Relaxed structures from a DFT study of these cases:
- a 2-atom Cu cluster on bare TaC(100)
- a single Cu adatom on bare TaC(100)
- a 3-atom Cu cluster on bare TaC(100)
- a 4-atom Cu cluster on bare TaC(100)
- a 5-atom Cu cluster on bare TaC(100)
- a 6-atom Cu cluster on bare TaC(100)

They can include metastable forms and reference structures, such as a clean host or a free molecule. Learned potentials proposed many of the starting structures, and made any amorphous part.

A slab (C52Cu4Ta52), relaxed in PBEsol with the first 52 atoms held:
108
Lattice="11.3545 0 0 0 11.3545 0 0 0 25.2" pbc="T T F"
C 0 0 2
Ta 2.184 0.437 2
C 4.367 0.873 2
Ta 6.551 1.31 2
C 8.734 1.747 2
Ta 10.918 2.184 2
C 1.747 2.62 2
Ta 3.93 3.057 2
C 6.114 3.494 2
Ta 8.298 3.93 2
C 10.481 4.367 2
Ta 1.31 4.804 2
C 3.494 5.24 2
Ta 5.677 5.677 2
C 7.861 6.114 2
Ta 10.044 6.551 2
C 0.873 6.987 2
Ta 3.057 7.424 2
C 5.24 7.861 2
Ta 7.424 8.298 2
C 9.608 8.734 2
Ta 0.437 9.171 2
C 2.62 9.608 2
Ta 4.804 10.044 2
C 6.987 10.481 2
Ta 9.171 10.918 2
Ta 0 0 4.227
C 2.184 0.437 4.227
Ta 4.367 0.873 4.227
C 6.551 1.31 4.227
Ta 8.734 1.747 4.227
C 10.918 2.184 4.227
Ta 1.747 2.62 4.227
C 3.93 3.057 4.227
Ta 6.114 3.494 4.227
C 8.298 3.93 4.227
Ta 10.481 4.367 4.227
C 1.31 4.804 4.227
Ta 3.494 5.24 4.227
C 5.677 5.677 4.227
Ta 7.861 6.114 4.227
C 10.044 6.551 4.227
Ta 0.873 6.987 4.227
C 3.057 7.424 4.227
Ta 5.24 7.861 4.227
C 7.424 8.298 4.227
Ta 9.608 8.734 4.227
C 0.437 9.171 4.227
Ta 2.62 9.608 4.227
C 4.804 10.044 4.227
Ta 6.987 10.481 4.227
C 9.171 10.918 4.227
Ta 2.195 0.456 6.44
Ta 6.535 1.312 6.393
Ta 10.932 2.183 6.387
Ta 3.927 3.055 6.445
Ta 8.289 3.93 6.387
Ta 1.32 4.793 6.392
Ta 5.669 5.66 6.443
Ta 10.04 6.552 6.388
Ta 3.059 7.423 6.385
Ta 7.424 8.285 6.391
Ta 0.434 9.184 6.386
Ta 4.802 10.05 6.387
Ta 9.172 10.915 6.386
C 0.003 0.005 6.467
C 4.37 0.871 6.473
C 8.736 1.744 6.45
C 1.744 2.625 6.473
C 6.117 3.486 6.461
C 10.479 4.368 6.455
C 3.488 5.243 6.462
C 7.859 6.108 6.47
C 0.871 6.993 6.453
C 5.24 7.858 6.468
C 9.607 8.734 6.458
C 2.619 9.613 6.466
C 6.989 10.475 6.457
Ta 8.748 1.738 8.512
Ta 10.472 4.373 8.518
Ta 7.884 6.116 8.541
Ta 0.855 6.996 8.515
Ta 5.236 7.885 8.535
Ta 9.608 8.735 8.524
Ta 2.616 9.591 8.533
Ta 7.004 10.474 8.52
Ta 11.339 11.351 8.538
Ta 4.427 0.832 8.578
Ta 1.689 2.663 8.582
C 3.94 3.069 8.583
Ta 6.181 3.447 8.555
Ta 3.427 5.289 8.555
C 2.158 0.405 8.7
C 6.566 1.3 8.71
C 10.908 2.189 8.692
C 8.313 3.922 8.688
C 1.299 4.819 8.71
C 5.697 5.702 8.704
C 10.045 6.553 8.703
C 3.046 7.435 8.696
C 7.427 8.297 8.7
C 0.431 9.171 8.699
C 4.811 10.037 8.701
C 9.169 10.913 8.701
Cu 2.582 1.043 10.499
Cu 3.91 3.04 10.462
Cu 5.31 5.118 10.488
Cu 4.622 4.022 12.39

A slab (C52Cu5Ta52), relaxed in r2SCAN+rVV10 with the first 52 atoms held:
109
Lattice="11.3545 0 0 0 11.3545 0 0 0 25.2" pbc="T T F"
C 0 0 2
Ta 2.184 0.437 2
C 4.367 0.873 2
Ta 6.551 1.31 2
C 8.734 1.747 2
Ta 10.918 2.184 2
C 1.747 2.62 2
Ta 3.93 3.057 2
C 6.114 3.494 2
Ta 8.298 3.93 2
C 10.481 4.367 2
Ta 1.31 4.804 2
C 3.494 5.24 2
Ta 5.677 5.677 2
C 7.861 6.114 2
Ta 10.044 6.551 2
C 0.873 6.987 2
Ta 3.057 7.424 2
C 5.24 7.861 2
Ta 7.424 8.298 2
C 9.608 8.734 2
Ta 0.437 9.171 2
C 2.62 9.608 2
Ta 4.804 10.044 2
C 6.987 10.481 2
Ta 9.171 10.918 2
Ta 0 0 4.227
C 2.184 0.437 4.227
Ta 4.367 0.873 4.227
C 6.551 1.31 4.227
Ta 8.734 1.747 4.227
C 10.918 2.184 4.227
Ta 1.747 2.62 4.227
C 3.93 3.057 4.227
Ta 6.114 3.494 4.227
C 8.298 3.93 4.227
Ta 10.481 4.367 4.227
C 1.31 4.804 4.227
Ta 3.494 5.24 4.227
C 5.677 5.677 4.227
Ta 7.861 6.114 4.227
C 10.044 6.551 4.227
Ta 0.873 6.987 4.227
C 3.057 7.424 4.227
Ta 5.24 7.861 4.227
C 7.424 8.298 4.227
Ta 9.608 8.734 4.227
C 0.437 9.171 4.227
Ta 2.62 9.608 4.227
C 4.804 10.044 4.227
Ta 6.987 10.481 4.227
C 9.171 10.918 4.227
Ta 2.183 0.444 6.393
Ta 6.549 1.32 6.393
Ta 10.911 2.183 6.393
Ta 1.321 4.805 6.393
Ta 10.034 6.549 6.393
Ta 0.444 9.171 6.393
Ta 4.805 10.034 6.393
Ta 9.171 10.91 6.392
C 0 0 6.474
C 4.367 0.875 6.479
C 8.73 1.746 6.482
C 1.747 2.625 6.482
Ta 3.949 3.085 6.454
C 6.113 3.492 6.467
Ta 8.269 3.948 6.454
C 10.479 4.367 6.479
C 3.493 5.241 6.467
Ta 5.677 5.677 6.464
C 7.861 6.113 6.467
C 0.875 6.987 6.479
Ta 3.085 7.406 6.454
C 5.241 7.861 6.467
Ta 7.406 8.268 6.454
C 9.608 8.729 6.482
C 2.625 9.608 6.482
C 6.987 10.479 6.479
Ta 0 0 8.544
Ta 4.363 0.851 8.55
Ta 10.503 4.363 8.55
Ta 0.851 6.991 8.55
Ta 6.991 10.503 8.549
Ta 8.749 1.728 8.553
Ta 1.728 2.605 8.553
Ta 6.124 3.436 8.605
Ta 3.437 5.23 8.605
C 5.677 5.677 8.567
Ta 7.918 6.124 8.605
Ta 5.23 7.918 8.605
Ta 9.627 8.749 8.553
Ta 2.605 9.626 8.553
C 2.177 0.434 8.725
C 6.553 1.292 8.708
C 10.92 2.177 8.725
C 1.292 4.801 8.709
C 10.062 6.553 8.708
C 0.435 9.177 8.725
C 4.801 10.062 8.708
C 9.177 10.919 8.725
C 3.905 3.027 8.767
C 8.328 3.905 8.767
C 3.027 7.449 8.766
C 7.45 8.328 8.766
Cu 5.677 5.678 10.534
Cu 4.366 3.712 10.588
Cu 7.642 4.365 10.588
Cu 3.711 6.988 10.588
Cu 6.99 7.643 10.588

A slab (C52Cu5Ta52), relaxed in r2SCAN+rVV10 with the first 52 atoms held:
109
Lattice="11.3545 0 0 0 11.3545 0 0 0 25.2" pbc="T T F"
C 0 0 2
Ta 2.184 0.437 2
C 4.367 0.873 2
Ta 6.551 1.31 2
C 8.734 1.747 2
Ta 10.918 2.184 2
C 1.747 2.62 2
Ta 3.93 3.057 2
C 6.114 3.494 2
Ta 8.298 3.93 2
C 10.481 4.367 2
Ta 1.31 4.804 2
C 3.494 5.24 2
Ta 5.677 5.677 2
C 7.861 6.114 2
Ta 10.044 6.551 2
C 0.873 6.987 2
Ta 3.057 7.424 2
C 5.24 7.861 2
Ta 7.424 8.298 2
C 9.608 8.734 2
Ta 0.437 9.171 2
C 2.62 9.608 2
Ta 4.804 10.044 2
C 6.987 10.481 2
Ta 9.171 10.918 2
Ta 0 0 4.227
C 2.184 0.437 4.227
Ta 4.367 0.873 4.227
C 6.551 1.31 4.227
Ta 8.734 1.747 4.227
C 10.918 2.184 4.227
Ta 1.747 2.62 4.227
C 3.93 3.057 4.227
Ta 6.114 3.494 4.227
C 8.298 3.93 4.227
Ta 10.481 4.367 4.227
C 1.31 4.804 4.227
Ta 3.494 5.24 4.227
C 5.677 5.677 4.227
Ta 7.861 6.114 4.227
C 10.044 6.551 4.227
Ta 0.873 6.987 4.227
C 3.057 7.424 4.227
Ta 5.24 7.861 4.227
C 7.424 8.298 4.227
Ta 9.608 8.734 4.227
C 0.437 9.171 4.227
Ta 2.62 9.608 4.227
C 4.804 10.044 4.227
Ta 6.987 10.481 4.227
C 9.171 10.918 4.227
Ta 2.183 0.436 6.403
Ta 6.548 1.318 6.391
Ta 10.915 2.191 6.398
Ta 3.938 3.06 6.398
Ta 8.297 3.93 6.437
Ta 1.302 4.801 6.391
Ta 5.677 5.678 6.437
C 7.86 6.114 6.424
Ta 10.044 6.549 6.437
Ta 3.064 7.426 6.391
Ta 7.424 8.297 6.437
Ta 0.429 9.167 6.398
Ta 4.807 10.036 6.398
Ta 9.173 10.909 6.391
C 4.367 0.874 6.475
C 8.734 1.742 6.501
C 1.746 2.619 6.475
C 6.111 3.491 6.497
C 10.483 4.363 6.497
C 3.489 5.24 6.502
C 0.877 6.987 6.501
C 5.238 7.864 6.497
C 9.611 8.736 6.497
C 2.621 9.608 6.475
C 6.987 10.485 6.501
C 0 11.353 6.475
Ta 0.007 0.004 8.547
Ta 4.36 0.869 8.547
Ta 1.751 2.613 8.547
Ta 7.861 6.114 8.505
Ta 2.616 9.614 8.547
Ta 8.742 1.724 8.577
Ta 6.096 3.469 8.615
C 8.3 3.905 8.644
Ta 10.505 4.348 8.615
Ta 3.471 5.232 8.577
C 5.652 5.675 8.644
C 10.069 6.553 8.644
Ta 0.895 6.995 8.577
Ta 5.216 7.879 8.615
C 7.422 8.322 8.644
Ta 9.626 8.758 8.615
Ta 6.979 10.503 8.577
C 2.183 0.436 8.72
C 6.547 1.308 8.729
C 10.922 2.175 8.727
C 3.922 3.052 8.727
C 1.312 4.8 8.73
C 3.054 7.427 8.729
C 0.445 9.175 8.727
C 4.799 10.052 8.727
C 9.174 10.92 8.729
Cu 8.216 4.328 10.525
Cu 6.074 5.759 10.525
Cu 9.646 6.47 10.525
Cu 7.505 7.9 10.525
Cu 7.861 6.114 12.024

A slab (C52Cu5Ta52), relaxed in RPBE with the first 52 atoms held:
109
Lattice="11.3545 0 0 0 11.3545 0 0 0 25.2" pbc="T T F"
C 0 0 2
Ta 2.184 0.437 2
C 4.367 0.873 2
Ta 6.551 1.31 2
C 8.734 1.747 2
Ta 10.918 2.184 2
C 1.747 2.62 2
Ta 3.93 3.057 2
C 6.114 3.494 2
Ta 8.298 3.93 2
C 10.481 4.367 2
Ta 1.31 4.804 2
C 3.494 5.24 2
Ta 5.677 5.677 2
C 7.861 6.114 2
Ta 10.044 6.551 2
C 0.873 6.987 2
Ta 3.057 7.424 2
C 5.24 7.861 2
Ta 7.424 8.298 2
C 9.608 8.734 2
Ta 0.437 9.171 2
C 2.62 9.608 2
Ta 4.804 10.044 2
C 6.987 10.481 2
Ta 9.171 10.918 2
Ta 0 0 4.227
C 2.184 0.437 4.227
Ta 4.367 0.873 4.227
C 6.551 1.31 4.227
Ta 8.734 1.747 4.227
C 10.918 2.184 4.227
Ta 1.747 2.62 4.227
C 3.93 3.057 4.227
Ta 6.114 3.494 4.227
C 8.298 3.93 4.227
Ta 10.481 4.367 4.227
C 1.31 4.804 4.227
Ta 3.494 5.24 4.227
C 5.677 5.677 4.227
Ta 7.861 6.114 4.227
C 10.044 6.551 4.227
Ta 0.873 6.987 4.227
C 3.057 7.424 4.227
Ta 5.24 7.861 4.227
C 7.424 8.298 4.227
Ta 9.608 8.734 4.227
C 0.437 9.171 4.227
Ta 2.62 9.608 4.227
C 4.804 10.044 4.227
Ta 6.987 10.481 4.227
C 9.171 10.918 4.227
Ta 2.184 0.444 6.426
Ta 6.549 1.321 6.427
Ta 10.911 2.184 6.425
Ta 1.321 4.806 6.427
Ta 10.033 6.549 6.427
Ta 0.444 9.171 6.425
Ta 4.806 10.033 6.427
Ta 9.171 10.911 6.425
C 0 0 6.5
C 4.368 0.875 6.506
C 8.73 1.746 6.508
C 1.747 2.624 6.508
Ta 3.946 3.083 6.485
C 6.112 3.494 6.501
Ta 8.272 3.945 6.485
C 10.479 4.367 6.506
C 3.494 5.242 6.501
Ta 5.677 5.677 6.494
C 7.86 6.112 6.501
C 0.875 6.987 6.506
Ta 3.083 7.409 6.484
C 5.242 7.86 6.501
Ta 7.409 8.271 6.484
C 9.608 8.73 6.508
C 2.624 9.608 6.508
C 6.987 10.479 6.506
Ta 0 0 8.598
Ta 4.364 0.854 8.603
Ta 8.747 1.728 8.608
Ta 1.728 2.607 8.608
Ta 10.5 4.364 8.603
C 5.677 5.677 8.646
Ta 0.854 6.991 8.603
Ta 9.627 8.747 8.608
Ta 2.607 9.627 8.608
Ta 6.991 10.5 8.603
Ta 6.123 3.444 8.668
Ta 3.444 5.232 8.668
Ta 7.91 6.123 8.668
Ta 5.232 7.91 8.668
C 2.177 0.435 8.793
C 6.553 1.292 8.776
C 10.919 2.177 8.793
C 3.906 3.029 8.839
C 8.326 3.906 8.839
C 1.292 4.801 8.776
C 10.062 6.553 8.776
C 3.028 7.448 8.838
C 7.448 8.326 8.839
C 0.435 9.177 8.793
C 4.801 10.062 8.776
C 9.177 10.919 8.794
Cu 4.335 3.667 10.73
Cu 7.686 4.334 10.731
Cu 5.677 5.678 10.674
Cu 3.665 7.02 10.73
Cu 7.021 7.688 10.73

A slab (C52Cu5Ta52), relaxed in PBEsol with the first 52 atoms held:
109
Lattice="11.3545 0 0 0 11.3545 0 0 0 25.2" pbc="T T F"
C 0 0 2
Ta 2.184 0.437 2
C 4.367 0.873 2
Ta 6.551 1.31 2
C 8.734 1.747 2
Ta 10.918 2.184 2
C 1.747 2.62 2
Ta 3.93 3.057 2
C 6.114 3.494 2
Ta 8.298 3.93 2
C 10.481 4.367 2
Ta 1.31 4.804 2
C 3.494 5.24 2
Ta 5.677 5.677 2
C 7.861 6.114 2
Ta 10.044 6.551 2
C 0.873 6.987 2
Ta 3.057 7.424 2
C 5.24 7.861 2
Ta 7.424 8.298 2
C 9.608 8.734 2
Ta 0.437 9.171 2
C 2.62 9.608 2
Ta 4.804 10.044 2
C 6.987 10.481 2
Ta 9.171 10.918 2
Ta 0 0 4.227
C 2.184 0.437 4.227
Ta 4.367 0.873 4.227
C 6.551 1.31 4.227
Ta 8.734 1.747 4.227
C 10.918 2.184 4.227
Ta 1.747 2.62 4.227
C 3.93 3.057 4.227
Ta 6.114 3.494 4.227
C 8.298 3.93 4.227
Ta 10.481 4.367 4.227
C 1.31 4.804 4.227
Ta 3.494 5.24 4.227
C 5.677 5.677 4.227
Ta 7.861 6.114 4.227
C 10.044 6.551 4.227
Ta 0.873 6.987 4.227
C 3.057 7.424 4.227
Ta 5.24 7.861 4.227
C 7.424 8.298 4.227
Ta 9.608 8.734 4.227
C 0.437 9.171 4.227
Ta 2.62 9.608 4.227
C 4.804 10.044 4.227
Ta 6.987 10.481 4.227
C 9.171 10.918 4.227
Ta 2.183 0.445 6.386
Ta 6.548 1.32 6.386
Ta 10.91 2.183 6.386
Ta 3.943 3.083 6.437
Ta 8.271 3.944 6.437
Ta 1.319 4.806 6.386
Ta 5.677 5.678 6.446
Ta 10.035 6.549 6.386
Ta 3.083 7.412 6.437
Ta 7.411 8.272 6.437
Ta 0.445 9.172 6.386
Ta 4.806 10.036 6.386
Ta 9.172 10.911 6.386
C 0 0 6.457
C 4.367 0.876 6.462
C 8.729 1.745 6.465
C 1.744 2.625 6.465
C 6.111 3.493 6.45
C 10.478 4.367 6.462
C 3.492 5.244 6.45
C 7.863 6.112 6.45
C 0.876 6.988 6.462
C 5.244 7.863 6.45
C 9.61 8.73 6.465
C 2.625 9.61 6.465
C 6.988 10.479 6.462
Ta 0 0 8.521
Ta 4.363 0.852 8.527
Ta 8.748 1.726 8.531
Ta 1.726 2.607 8.531
Ta 10.503 4.364 8.527
Ta 0.852 6.992 8.527
Ta 9.629 8.749 8.531
Ta 2.606 9.629 8.531
Ta 6.991 10.503 8.527
Ta 6.124 3.436 8.572
Ta 3.436 5.231 8.572
C 5.677 5.678 8.555
Ta 7.919 6.124 8.572
Ta 5.23 7.919 8.572
C 2.177 0.437 8.703
C 6.553 1.292 8.687
C 10.918 2.178 8.703
C 3.904 3.027 8.739
C 8.327 3.905 8.739
C 1.292 4.802 8.687
C 10.063 6.553 8.687
C 3.027 7.451 8.739
C 7.45 8.328 8.738
C 0.436 9.178 8.703
C 4.802 10.063 8.687
C 9.177 10.918 8.703
Cu 4.362 3.707 10.54
Cu 7.648 4.362 10.54
Cu 5.677 5.678 10.506
Cu 3.705 6.994 10.539
Cu 6.994 7.649 10.539

A slab (C52Cu5Ta52), relaxed in RPBE with the first 52 atoms held:
109
Lattice="11.3545 0 0 0 11.3545 0 0 0 25.2" pbc="T T F"
C 0 0 2
Ta 2.184 0.437 2
C 4.367 0.873 2
Ta 6.551 1.31 2
C 8.734 1.747 2
Ta 10.918 2.184 2
C 1.747 2.62 2
Ta 3.93 3.057 2
C 6.114 3.494 2
Ta 8.298 3.93 2
C 10.481 4.367 2
Ta 1.31 4.804 2
C 3.494 5.24 2
Ta 5.677 5.677 2
C 7.861 6.114 2
Ta 10.044 6.551 2
C 0.873 6.987 2
Ta 3.057 7.424 2
C 5.24 7.861 2
Ta 7.424 8.298 2
C 9.608 8.734 2
Ta 0.437 9.171 2
C 2.62 9.608 2
Ta 4.804 10.044 2
C 6.987 10.481 2
Ta 9.171 10.918 2
Ta 0 0 4.227
C 2.184 0.437 4.227
Ta 4.367 0.873 4.227
C 6.551 1.31 4.227
Ta 8.734 1.747 4.227
C 10.918 2.184 4.227
Ta 1.747 2.62 4.227
C 3.93 3.057 4.227
Ta 6.114 3.494 4.227
C 8.298 3.93 4.227
Ta 10.481 4.367 4.227
C 1.31 4.804 4.227
Ta 3.494 5.24 4.227
C 5.677 5.677 4.227
Ta 7.861 6.114 4.227
C 10.044 6.551 4.227
Ta 0.873 6.987 4.227
C 3.057 7.424 4.227
Ta 5.24 7.861 4.227
C 7.424 8.298 4.227
Ta 9.608 8.734 4.227
C 0.437 9.171 4.227
Ta 2.62 9.608 4.227
C 4.804 10.044 4.227
Ta 6.987 10.481 4.227
C 9.171 10.918 4.227
Ta 2.183 0.436 6.437
Ta 6.549 1.317 6.427
Ta 10.915 2.189 6.433
Ta 3.936 3.059 6.433
Ta 1.303 4.802 6.427
Ta 3.063 7.425 6.426
Ta 0.431 9.168 6.433
Ta 4.806 10.039 6.433
Ta 9.172 10.911 6.427
C 0 0 6.5
C 4.367 0.874 6.5
C 8.735 1.742 6.528
C 1.747 2.62 6.5
C 6.111 3.492 6.523
Ta 8.297 3.929 6.464
C 10.483 4.364 6.523
C 3.489 5.24 6.528
Ta 5.676 5.678 6.464
C 7.86 6.114 6.455
Ta 10.045 6.549 6.464
C 0.877 6.987 6.528
C 5.239 7.864 6.523
Ta 7.425 8.298 6.464
C 9.61 8.735 6.523
C 2.62 9.607 6.5
C 6.987 10.485 6.528
Ta 0.006 0.004 8.601
Ta 4.361 0.869 8.601
Ta 8.741 1.726 8.633
Ta 1.751 2.614 8.601
Ta 3.473 5.234 8.633
Ta 7.861 6.114 8.562
Ta 0.895 6.994 8.633
Ta 2.616 9.614 8.601
Ta 6.981 10.502 8.633
Ta 6.095 3.469 8.664
C 8.299 3.912 8.722
Ta 10.505 4.348 8.665
C 5.659 5.676 8.722
C 10.063 6.552 8.722
Ta 5.216 7.879 8.664
C 7.423 8.316 8.722
Ta 9.626 8.758 8.664
C 2.183 0.437 8.791
C 6.547 1.307 8.8
C 10.922 2.175 8.797
C 3.922 3.052 8.797
C 1.313 4.8 8.8
C 3.054 7.428 8.8
C 0.446 9.175 8.798
C 4.799 10.053 8.797
C 9.175 10.921 8.8
Cu 8.226 4.284 10.661
Cu 6.031 5.748 10.661
Cu 9.69 6.479 10.661
Cu 7.494 7.944 10.661
Cu 7.86 6.114 12.221

A slab (C52Cu5Ta52), relaxed in PBEsol with the first 52 atoms held:
109
Lattice="11.3545 0 0 0 11.3545 0 0 0 25.2" pbc="T T F"
C 0 0 2
Ta 2.184 0.437 2
C 4.367 0.873 2
Ta 6.551 1.31 2
C 8.734 1.747 2
Ta 10.918 2.184 2
C 1.747 2.62 2
Ta 3.93 3.057 2
C 6.114 3.494 2
Ta 8.298 3.93 2
C 10.481 4.367 2
Ta 1.31 4.804 2
C 3.494 5.24 2
Ta 5.677 5.677 2
C 7.861 6.114 2
Ta 10.044 6.551 2
C 0.873 6.987 2
Ta 3.057 7.424 2
C 5.24 7.861 2
Ta 7.424 8.298 2
C 9.608 8.734 2
Ta 0.437 9.171 2
C 2.62 9.608 2
Ta 4.804 10.044 2
C 6.987 10.481 2
Ta 9.171 10.918 2
Ta 0 0 4.227
C 2.184 0.437 4.227
Ta 4.367 0.873 4.227
C 6.551 1.31 4.227
Ta 8.734 1.747 4.227
C 10.918 2.184 4.227
Ta 1.747 2.62 4.227
C 3.93 3.057 4.227
Ta 6.114 3.494 4.227
C 8.298 3.93 4.227
Ta 10.481 4.367 4.227
C 1.31 4.804 4.227
Ta 3.494 5.24 4.227
C 5.677 5.677 4.227
Ta 7.861 6.114 4.227
C 10.044 6.551 4.227
Ta 0.873 6.987 4.227
C 3.057 7.424 4.227
Ta 5.24 7.861 4.227
C 7.424 8.298 4.227
Ta 9.608 8.734 4.227
C 0.437 9.171 4.227
Ta 2.62 9.608 4.227
C 4.804 10.044 4.227
Ta 6.987 10.481 4.227
C 9.171 10.918 4.227
Ta 2.183 0.436 6.394
Ta 6.548 1.318 6.388
Ta 10.915 2.19 6.391
Ta 3.937 3.06 6.391
Ta 8.297 3.926 6.421
Ta 1.302 4.801 6.388
Ta 5.673 5.678 6.42
C 7.861 6.114 6.41
Ta 10.048 6.55 6.421
Ta 3.064 7.426 6.388
Ta 7.425 8.301 6.42
Ta 0.43 9.168 6.391
Ta 4.806 10.037 6.391
Ta 9.173 10.91 6.388
C 0 -0.001 6.458
C 4.367 0.874 6.458
C 8.735 1.742 6.481
C 1.747 2.62 6.458
C 6.111 3.492 6.477
C 10.482 4.364 6.477
C 3.489 5.24 6.481
C 0.878 6.987 6.481
C 5.239 7.864 6.477
C 9.611 8.735 6.477
C 2.62 9.608 6.458
C 6.987 10.486 6.481
Ta 0.006 0.004 8.524
Ta 4.361 0.869 8.524
Ta 1.751 2.614 8.524
Ta 7.861 6.114 8.48
Ta 2.616 9.614 8.524
Ta 8.742 1.724 8.552
Ta 6.096 3.469 8.583
C 8.3 3.906 8.625
Ta 10.505 4.348 8.583
Ta 3.471 5.233 8.552
C 5.653 5.675 8.625
C 10.069 6.553 8.625
Ta 0.896 6.995 8.552
Ta 5.216 7.879 8.583
C 7.422 8.322 8.625
Ta 9.626 8.759 8.583
Ta 6.98 10.504 8.552
C 2.183 0.437 8.696
C 6.547 1.308 8.707
C 10.922 2.175 8.705
C 3.922 3.053 8.705
C 1.312 4.8 8.707
C 3.055 7.428 8.707
C 0.445 9.175 8.705
C 4.8 10.053 8.705
C 9.175 10.92 8.707
Cu 8.217 4.326 10.493
Cu 6.073 5.758 10.492
Cu 9.649 6.471 10.493
Cu 7.504 7.902 10.492
Cu 7.861 6.114 11.993

A slab (C52Cu6Ta52), relaxed in r2SCAN+rVV10 with the first 52 atoms held:
110
Lattice="11.3545 0 0 0 11.3545 0 0 0 25.2" pbc="T T F"
C 0 0 2
Ta 2.184 0.437 2
C 4.367 0.873 2
Ta 6.551 1.31 2
C 8.734 1.747 2
Ta 10.918 2.184 2
C 1.747 2.62 2
Ta 3.93 3.057 2
C 6.114 3.494 2
Ta 8.298 3.93 2
C 10.481 4.367 2
Ta 1.31 4.804 2
C 3.494 5.24 2
Ta 5.677 5.677 2
C 7.861 6.114 2
Ta 10.044 6.551 2
C 0.873 6.987 2
Ta 3.057 7.424 2
C 5.24 7.861 2
Ta 7.424 8.298 2
C 9.608 8.734 2
Ta 0.437 9.171 2
C 2.62 9.608 2
Ta 4.804 10.044 2
C 6.987 10.481 2
Ta 9.171 10.918 2
Ta 0 0 4.227
C 2.184 0.437 4.227
Ta 4.367 0.873 4.227
C 6.551 1.31 4.227
Ta 8.734 1.747 4.227
C 10.918 2.184 4.227
Ta 1.747 2.62 4.227
C 3.93 3.057 4.227
Ta 6.114 3.494 4.227
C 8.298 3.93 4.227
Ta 10.481 4.367 4.227
C 1.31 4.804 4.227
Ta 3.494 5.24 4.227
C 5.677 5.677 4.227
Ta 7.861 6.114 4.227
C 10.044 6.551 4.227
Ta 0.873 6.987 4.227
C 3.057 7.424 4.227
Ta 5.24 7.861 4.227
C 7.424 8.298 4.227
Ta 9.608 8.734 4.227
C 0.437 9.171 4.227
Ta 2.62 9.608 4.227
C 4.804 10.044 4.227
Ta 6.987 10.481 4.227
C 9.171 10.918 4.227
Ta 2.177 0.419 6.441
Ta 6.55 1.303 6.393
Ta 10.92 2.176 6.39
Ta 3.933 3.038 6.388
Ta 8.3 3.936 6.394
Ta 1.307 4.817 6.39
Ta 5.671 5.688 6.391
Ta 10.061 6.575 6.45
Ta 3.041 7.438 6.439
Ta 7.423 8.3 6.396
Ta 0.429 9.169 6.443
C 2.615 9.606 6.424
Ta 4.801 10.044 6.438
Ta 9.193 10.903 6.444
C 0.002 0.005 6.479
C 4.369 0.87 6.499
C 8.737 1.747 6.484
C 1.747 2.622 6.487
C 6.115 3.492 6.475
C 10.482 4.37 6.484
C 3.491 5.237 6.488
C 7.861 6.118 6.482
C 0.876 6.987 6.477
C 5.239 7.86 6.494
C 9.602 8.734 6.459
C 6.99 10.481 6.503
Ta 6.118 3.495 8.543
Ta 2.608 9.605 8.543
Ta 0.005 0.05 8.615
Ta 4.38 0.9 8.599
Ta 8.726 1.764 8.555
Ta 1.749 2.65 8.557
Ta 10.479 4.354 8.555
Ta 3.513 5.213 8.558
Ta 7.846 6.1 8.555
Ta 0.899 6.945 8.615
Ta 5.258 7.842 8.594
Ta 9.554 8.719 8.589
C 0.444 9.174 8.566
Ta 6.993 10.489 8.583
C 2.179 0.474 8.708
C 6.556 1.321 8.726
C 10.919 2.202 8.716
C 3.936 3.059 8.731
C 8.295 3.927 8.725
C 1.314 4.793 8.714
C 5.68 5.667 8.732
C 3.06 7.382 8.713
C 7.412 8.29 8.705
C 4.849 10.05 8.665
C 10.018 6.527 8.794
C 9.151 10.94 8.796
Cu 0.618 9.222 10.526
Cu 4.305 9.945 10.525
Cu 10.512 7.346 10.603
Cu 2.763 7.999 10.575
Cu 9.877 10.354 10.604
Cu 2.147 11.159 10.571
